Relaxed structures: Im-3m Li(110) on P6222 TaGe2(10-10)

4 cells of Li(110) on 1 of TaGe2(10-10), with [1-10] along [1-210]; the film is strained by +0.7% and −3.1% in the plane and +1.5% along its normal. The learned potential PET-MAD placed the film on the substrate, for up to three pairs of terminations. DFT then relaxed up to 6 Å on each side of the interface, with the rest of the substrate held and the rest of the film rigid, and the same atoms of each slab alone.

The interface (Ge18Li20Ta9), relaxed in r2SCAN+rVV10:
47
Lattice="4.9481 0 0 0 6.7315 0 0 0 36" pbc="T T F"
Ta 0.004 2.245 6.501
Ge 3.917 4.648 6.621
Ge 1.057 6.578 6.629
Ge 2.481 2.251 7.365
Ta 3.73 0.016 8.265
Ta 1.221 4.473 8.269
Ge 0.005 2.243 9.112
Ge 1.241 0.014 9.614
Ge 3.709 4.473 9.611
Ta 2.472 2.244 10.39
Ge 1.215 4.511 11.074
Ge 3.738 6.708 11.075
Ge 0 2.244 11.784
Ta 1.237 0 12.524
Ta 3.711 4.488 12.524
Ge 2.471 2.247 13.277
Ge 1.264 4.508 13.992
Ge 3.688 6.727 13.966
Ta 0.003 2.249 14.631
Ge 1.283 0.033 15.435
Ge 3.682 4.458 15.418
Ge 2.475 2.265 16.026
Ta 3.754 0.018 16.704
Ta 1.193 4.491 16.812
Ge 0.027 2.207 17.589
Ge 3.629 4.583 18.332
Ge 1.735 6.581 18.46
Li 2.441 2.253 18.648
Li 4.351 0.055 19.587
Li 1.745 4.601 20.03
Li 4.514 3.017 20.17
Li 1.785 0.561 21.234
Li 4.233 5.189 22.232
Li 1.791 3.329 22.523
Li 4.247 1.641 22.564
Li 4.267 0.004 24.831
Li 1.793 1.687 24.831
Li 4.267 3.369 24.831
Li 1.793 5.052 24.831
Li 1.791 0.007 27.274
Li 4.265 1.69 27.274
Li 1.791 3.373 27.274
Li 4.265 5.055 27.274
Li 4.258 0.009 29.663
Li 1.784 1.691 29.663
Li 4.258 3.374 29.663
Li 1.784 5.057 29.663

The strained slab of Im-3m Li(110) alone (Li20), relaxed in r2SCAN+rVV10:
20
Lattice="4.9481 0 0 0 6.7315 0 0 0 23.04" pbc="T T F"
Li 4.138 0.027 6.715
Li 1.657 1.692 6.678
Li 4.138 3.387 6.695
Li 1.673 5.066 6.683
Li 1.733 0.022 9.084
Li 4.207 1.711 9.099
Li 1.732 3.381 9.077
Li 4.214 5.076 9.099
Li 4.252 0.014 11.529
Li 1.778 1.697 11.529
Li 4.252 3.38 11.529
Li 1.778 5.063 11.529
Li 1.775 0.018 13.972
Li 4.249 1.7 13.972
Li 1.775 3.383 13.972
Li 4.249 5.066 13.972
Li 4.243 0.019 16.362
Li 1.769 1.702 16.362
Li 4.243 3.385 16.362
Li 1.769 5.068 16.362

The interface (Ge18Li20Ta9), relaxed in r2SCAN+rVV10:
47
Lattice="4.9481 0 0 0 6.7315 0 0 0 38.4" pbc="T T F"
Ge 0.995 0.06 7.639
Ge 3.964 4.441 7.629
Ge 2.485 2.247 8.281
Ta 3.64 0.02 9.098
Ta 1.31 4.469 9.096
Ge 0.008 2.243 9.543
Ge 1.2 0.03 10.448
Ge 3.748 4.451 10.443
Ta 2.473 2.242 11.224
Ge 1.216 4.497 11.862
Ge 3.736 6.718 11.863
Ge 4.947 2.243 12.527
Ta 1.237 0 13.318
Ta 3.711 4.488 13.318
Ge 2.474 2.244 14.059
Ge 1.274 4.513 14.781
Ge 3.692 6.718 14.753
Ta 0.003 2.248 15.41
Ge 1.252 0.017 16.237
Ge 3.716 4.477 16.204
Ge 2.483 2.267 16.749
Ta 3.697 0.05 17.517
Ta 1.292 4.468 17.669
Ge 0.04 2.177 18.609
Ge 3.689 4.606 19.116
Ge 1.676 6.607 19.262
Ta 2.499 2.309 19.406
Li 4.328 0.062 20.526
Li 4.688 3.133 21.118
Li 1.994 4.745 21.134
Li 1.755 0.977 21.745
Li 4.218 1.347 23.542
Li 4.283 4.882 23.455
Li 1.828 3.102 23.585
Li 1.76 6.282 24
Li 1.689 1.33 26.155
Li 4.163 3.013 26.155
Li 1.689 4.696 26.155
Li 4.163 6.379 26.155
Li 4.16 1.333 28.598
Li 1.686 3.016 28.598
Li 4.16 4.699 28.598
Li 1.686 6.382 28.598
Li 1.68 1.335 30.988
Li 4.154 3.018 30.988
Li 1.68 4.701 30.988
Li 4.154 6.383 30.988
